Relaxed structures from a DFT study of P on N's site next to interstitial H in GaN (P63mc)

They can include metastable forms, forms that only their symmetry keeps from distorting, and reference structures, such as a clean host or a free molecule. Many lattices were held, and may come from another functional. Learned potentials proposed many of the starting structures, and made any amorphous part.

A supercell with the defect (36 Ga, 1 H, 35 N and 1 P atoms, charge +1), relaxed in r2SCAN:
73
Lattice="-7.9599 2.7574 5.1846 7.9599 -2.7574 5.1846 4.7759 8.2721 5.1846" pbc="T T T"
H 1.588 -0.528 1.226
N -0.044 1.879 2.044
Ga -1.616 0.914 2.622
Ga 1.589 1.04 2.69
N 6.29 -1.836 4.544
N -1.611 0.909 4.553
N 1.583 0.937 4.615
N 4.786 0.914 4.555
N -3.097 3.674 4.555
N 0.028 3.697 4.553
N 3.17 3.667 4.552
Ga 4.728 -0.912 5.185
Ga -3.184 1.843 5.189
Ga 3.207 1.847 5.164
Ga -0.042 1.865 5.162
Ga 6.348 1.869 5.197
Ga 4.746 4.534 5.204
Ga -1.535 4.607 5.201
Ga 1.605 4.594 5.206
Ga 3.165 7.361 5.18
N 4.783 -0.905 7.131
N -3.195 1.845 7.133
N -0.042 1.858 7.092
N 3.226 1.852 7.093
N 6.362 1.86 7.142
N -1.581 4.595 7.147
N 4.774 4.606 7.144
N 7.959 4.597 7.134
N 0.011 7.31 7.115
N 3.176 7.36 7.127
N -4.736 4.623 7.227
N 1.602 4.574 7.155
N 6.362 7.393 7.369
Ga 1.591 0.928 7.527
Ga 0.052 9.141 7.68
Ga -1.595 0.928 7.775
Ga 4.783 0.93 7.788
Ga 7.951 0.972 7.805
Ga -3.154 3.672 7.806
Ga 0.003 3.671 7.793
Ga 3.191 3.661 7.791
Ga 6.365 3.689 7.782
Ga 9.546 3.672 7.783
Ga -1.589 6.428 7.775
Ga 1.597 6.408 7.776
Ga 4.722 6.424 7.799
Ga 8.001 6.416 7.798
Ga -4.768 6.467 7.803
N -0.032 3.719 9.747
N 3.229 3.703 9.738
N 6.376 3.679 9.725
N 9.556 3.666 9.729
N -1.602 6.448 9.727
N 1.613 6.387 9.723
N 4.757 6.445 9.733
N 7.944 6.418 9.734
N -3.291 9.079 9.66
N 0.099 9.063 9.661
P 1.594 0.918 9.772
Ga -1.594 9.774 9.86
Ga 6.354 7.335 10.329
Ga 1.607 4.562 10.379
Ga 4.804 4.617 10.356
Ga 7.967 4.574 10.357
Ga 0.032 7.266 10.374
Ga 3.162 7.352 10.365
Ga -0.222 1.945 10.484
Ga 3.411 1.936 10.485
N 1.597 4.596 12.326
N 4.782 4.574 12.298
N 6.366 7.293 12.288
N 3.158 7.366 12.312
Ga 4.716 6.401 12.864

A supercell with the defect (36 Ga, 1 H, 35 N and 1 P atoms, charge +1), relaxed in HSE06:
73
Lattice="-7.9599 2.7574 5.1846 7.9599 -2.7574 5.1846 4.7759 8.2721 5.1846" pbc="T T T"
H 1.586 -0.523 1.232
N -0.044 1.879 2.045
Ga -1.615 0.914 2.622
Ga 1.589 1.04 2.692
N 6.291 -1.836 4.545
N -1.612 0.91 4.553
N 1.583 0.938 4.617
N 4.785 0.914 4.556
N -3.098 3.674 4.557
N 0.027 3.698 4.554
N 3.17 3.668 4.553
Ga 4.729 -0.912 5.183
Ga -3.184 1.842 5.188
Ga 3.208 1.848 5.165
Ga -0.043 1.866 5.162
Ga 6.348 1.869 5.196
Ga 4.746 4.535 5.203
Ga -1.535 4.607 5.2
Ga 1.605 4.594 5.206
Ga 3.166 7.361 5.179
N 4.783 -0.906 7.131
N -3.195 1.844 7.133
N -0.042 1.857 7.092
N 3.225 1.851 7.093
N 6.362 1.859 7.142
N -1.581 4.595 7.148
N 4.774 4.607 7.144
N 7.959 4.598 7.135
N 0.011 7.31 7.115
N 3.177 7.359 7.129
N -4.736 4.624 7.228
N 1.602 4.573 7.156
N 6.362 7.393 7.371
Ga 1.591 0.928 7.52
Ga 0.055 9.14 7.676
Ga -1.595 0.928 7.774
Ga 4.783 0.93 7.787
Ga 7.95 0.971 7.805
Ga -3.154 3.672 7.806
Ga 0.003 3.671 7.793
Ga 3.19 3.661 7.791
Ga 6.364 3.689 7.781
Ga 9.546 3.671 7.782
Ga -1.589 6.428 7.774
Ga 1.597 6.407 7.776
Ga 4.722 6.424 7.8
Ga 8 6.417 7.799
Ga -4.767 6.466 7.804
N -0.032 3.718 9.749
N 3.229 3.703 9.74
N 6.376 3.679 9.726
N 9.556 3.667 9.729
N -1.602 6.448 9.728
N 1.612 6.387 9.724
N 4.757 6.445 9.734
N 7.944 6.418 9.736
N -3.288 9.079 9.659
N 0.097 9.063 9.66
P 1.594 0.917 9.773
Ga -1.593 9.77 9.846
Ga 6.354 7.335 10.328
Ga 1.607 4.562 10.379
Ga 4.804 4.617 10.355
Ga 7.967 4.574 10.355
Ga 0.032 7.266 10.374
Ga 3.162 7.352 10.364
Ga -0.225 1.948 10.486
Ga 3.415 1.939 10.487
N 1.597 4.596 12.328
N 4.782 4.573 12.298
N 6.366 7.293 12.291
N 3.158 7.365 12.312
Ga 4.714 6.399 12.861

A supercell with the defect (36 Ga, 1 H, 35 N and 1 P atoms, charge +1), relaxed in PBEsol:
73
Lattice="-7.9599 2.7574 5.1846 7.9599 -2.7574 5.1846 4.7759 8.2721 5.1846" pbc="T T T"
H 1.588 -0.511 1.211
N -0.045 1.88 2.045
Ga -1.616 0.914 2.623
Ga 1.59 1.041 2.69
N 6.29 -1.837 4.544
N -1.612 0.909 4.554
N 1.582 0.937 4.616
N 4.786 0.914 4.556
N -3.096 3.674 4.556
N 0.029 3.697 4.555
N 3.169 3.666 4.553
Ga 4.727 -0.913 5.184
Ga -3.184 1.843 5.19
Ga 3.207 1.847 5.166
Ga -0.043 1.865 5.163
Ga 6.348 1.868 5.197
Ga 4.745 4.533 5.205
Ga -1.535 4.607 5.202
Ga 1.605 4.594 5.208
Ga 3.165 7.361 5.18
N 4.783 -0.904 7.131
N -3.194 1.846 7.133
N -0.041 1.857 7.094
N 3.225 1.851 7.095
N 6.362 1.86 7.142
N -1.58 4.595 7.148
N 4.773 4.606 7.144
N 7.959 4.598 7.134
N 0.011 7.31 7.114
N 3.176 7.36 7.127
N -4.735 4.625 7.228
N 1.602 4.574 7.156
N 6.362 7.396 7.367
Ga 1.592 0.927 7.528
Ga 0.054 9.141 7.678
Ga -1.595 0.928 7.776
Ga 4.783 0.93 7.789
Ga 7.951 0.972 7.806
Ga -3.153 3.673 7.807
Ga 0.004 3.671 7.795
Ga 3.191 3.662 7.792
Ga 6.365 3.689 7.782
Ga 9.546 3.672 7.784
Ga -1.589 6.429 7.775
Ga 1.597 6.408 7.777
Ga 4.724 6.427 7.796
Ga 7.999 6.419 7.796
Ga -4.767 6.467 7.805
N -0.031 3.718 9.748
N 3.228 3.703 9.739
N 6.376 3.679 9.725
N 9.556 3.666 9.729
N -1.602 6.448 9.727
N 1.613 6.385 9.723
N 4.756 6.445 9.731
N 7.943 6.418 9.733
N -3.295 9.075 9.659
N 0.102 9.06 9.66
P 1.594 0.915 9.778
Ga -1.594 9.764 9.85
Ga 6.353 7.334 10.327
Ga 1.607 4.561 10.381
Ga 4.804 4.617 10.356
Ga 7.967 4.574 10.356
Ga 0.033 7.264 10.375
Ga 3.162 7.351 10.364
Ga -0.226 1.946 10.486
Ga 3.416 1.938 10.487
N 1.597 4.596 12.327
N 4.782 4.573 12.297
N 6.366 7.293 12.287
N 3.157 7.366 12.311
Ga 4.715 6.401 12.862

A supercell with the defect (36 Ga, 1 H, 35 N and 1 P atoms, charge +1), relaxed in RPBE:
73
Lattice="-7.9599 2.7574 5.1846 7.9599 -2.7574 5.1846 4.7759 8.2721 5.1846" pbc="T T T"
H 1.585 -0.484 1.21
N -0.044 1.879 2.046
Ga -1.617 0.915 2.623
Ga 1.589 1.044 2.69
N 6.29 -1.837 4.542
N -1.612 0.909 4.555
N 1.582 0.935 4.616
N 4.786 0.913 4.556
N -3.096 3.673 4.554
N 0.03 3.697 4.555
N 3.168 3.665 4.552
Ga 4.725 -0.914 5.183
Ga -3.184 1.845 5.19
Ga 3.206 1.845 5.166
Ga -0.043 1.864 5.163
Ga 6.348 1.868 5.197
Ga 4.744 4.529 5.207
Ga -1.534 4.608 5.203
Ga 1.605 4.595 5.208
Ga 3.165 7.363 5.18
N 4.782 -0.904 7.13
N -3.193 1.847 7.132
N -0.04 1.857 7.095
N 3.225 1.851 7.097
N 6.361 1.86 7.142
N -1.579 4.595 7.149
N 4.773 4.606 7.145
N 7.958 4.598 7.134
N 0.011 7.311 7.114
N 3.174 7.362 7.126
N -4.735 4.623 7.228
N 1.603 4.573 7.156
N 6.361 7.396 7.346
Ga 1.592 0.925 7.535
Ga 0.052 9.142 7.682
Ga -1.594 0.928 7.775
Ga 4.782 0.93 7.789
Ga 7.95 0.973 7.805
Ga -3.152 3.673 7.807
Ga 0.005 3.67 7.796
Ga 3.19 3.66 7.793
Ga 6.364 3.69 7.782
Ga 9.546 3.672 7.784
Ga -1.589 6.43 7.774
Ga 1.597 6.408 7.776
Ga 4.722 6.428 7.789
Ga 7.999 6.42 7.788
Ga -4.766 6.469 7.804
N -0.03 3.717 9.748
N 3.228 3.701 9.738
N 6.376 3.679 9.725
N 9.556 3.666 9.729
N -1.602 6.449 9.726
N 1.615 6.382 9.723
N 4.757 6.446 9.726
N 7.941 6.418 9.727
N -3.298 9.075 9.663
N 0.106 9.059 9.665
P 1.594 0.91 9.782
Ga -1.593 9.757 9.874
Ga 6.352 7.334 10.328
Ga 1.608 4.557 10.38
Ga 4.804 4.619 10.354
Ga 7.967 4.576 10.354
Ga 0.035 7.259 10.376
Ga 3.162 7.351 10.364
Ga -0.223 1.944 10.485
Ga 3.413 1.935 10.486
N 1.597 4.596 12.327
N 4.783 4.574 12.297
N 6.366 7.292 12.289
N 3.157 7.367 12.312
Ga 4.717 6.403 12.866
